Relaxed crystal structures

CoNb4S8 (P63/mmc), relaxed in r2SCAN+rVV10:
{"group": "P6_3/mmc", "cell": {"a": 6.667, "c": 11.843}, "sites": [["Co", "2a", 0, 0, 0], ["Nb", "2b", 0, 0, 0.25], ["Nb", "6h", 0.4929, 0.9858, 0.25], ["S", "4f", "1/3", "2/3", 0.1144], ["S", "12k", 0.167, 0.334, 0.6195]]}

CrNb4S8 (P63/mmc), relaxed in r2SCAN+rVV10:
{"group": "P6_3/mmc", "cell": {"a": 6.657, "c": 11.999}, "sites": [["Cr", "2a", 0, 0, 0], ["Nb", "2b", 0, 0, 0.25], ["Nb", "6h", 0.4937, 0.9874, 0.25], ["S", "4f", "1/3", "2/3", 0.1167], ["S", "12k", 0.1666, 0.3332, 0.62]]}

Nb4VS8 (P63/mmc), relaxed in r2SCAN+rVV10:
{"group": "P6_3/mmc", "cell": {"a": 6.661, "c": 12.137}, "sites": [["Nb", "2b", 0, 0, 0.25], ["Nb", "6h", 0.4947, 0.9894, 0.25], ["V", "2a", 0, 0, 0], ["S", "4f", "1/3", "2/3", 0.1192], ["S", "12k", 0.1665, 0.333, 0.6213]]}

NiNb3S6 (P6322), relaxed in r2SCAN+rVV10:
{"group": "P6_322", "cell": {"a": 5.78, "c": 11.865}, "sites": [["Ni", "2c", "1/3", "2/3", 0.25], ["Nb", "2a", 0, 0, 0], ["Nb", "4f", "1/3", "2/3", 0.5028], ["S", "12i", -0.0005, 0.3323, 0.6316]]}

NiNb4S8 (P63/mmc), relaxed in r2SCAN+rVV10:
{"group": "P6_3/mmc", "cell": {"a": 6.667, "c": 11.862}, "sites": [["Ni", "2a", 0, 0, 0], ["Nb", "2b", 0, 0, 0.25], ["Nb", "6h", 0.4929, 0.9858, 0.25], ["S", "4f", "1/3", "2/3", 0.1146], ["S", "12k", 0.1671, 0.3342, 0.6195]]}

CoNb3S6 (P6322), relaxed in r2SCAN+rVV10:
{"group": "P6_322", "cell": {"a": 5.781, "c": 11.876}, "sites": [["Co", "2c", "1/3", "2/3", 0.25], ["Nb", "2a", 0, 0, 0], ["Nb", "4f", "1/3", "2/3", 0.5018], ["S", "12i", 0.0004, 0.3326, 0.3687]]}

TiNb3S6 (P6322), relaxed in r2SCAN+rVV10:
{"group": "P6_322", "cell": {"a": 5.773, "c": 12.455}, "sites": [["Ti", "2c", "1/3", "2/3", 0.25], ["Nb", "2a", 0, 0, 0], ["Nb", "4f", "1/3", "2/3", 0.5019], ["S", "12i", 0.0011, 0.3328, 0.1265]]}

TiNb4S8 (P63/mmc), relaxed in r2SCAN+rVV10:
{"group": "P6_3/mmc", "cell": {"a": 6.658, "c": 12.216}, "sites": [["Ti", "2a", 0, 0, 0], ["Nb", "2b", 0, 0, 0.25], ["Nb", "6h", 0.4945, 0.989, 0.25], ["S", "4f", "1/3", "2/3", 0.1196], ["S", "12k", 0.1673, 0.3346, 0.6212]]}

MnNb3S6 (P6322), relaxed in r2SCAN+rVV10:
{"group": "P6_322", "cell": {"a": 5.804, "c": 12.422}, "sites": [["Mn", "2c", "1/3", "2/3", 0.25], ["Nb", "2a", 0, 0, 0], ["Nb", "4f", "1/3", "2/3", 0.5011], ["S", "12i", 0.0029, 0.3327, 0.6255]]}

CrNb3S6 (P6322), relaxed in r2SCAN+rVV10:
{"group": "P6_322", "cell": {"a": 5.765, "c": 12.113}, "sites": [["Cr", "2c", "1/3", "2/3", 0.25], ["Nb", "2a", 0, 0, 0], ["Nb", "4f", "1/3", "2/3", 0.5033], ["S", "12i", 0.002, 0.3336, 0.1301]]}
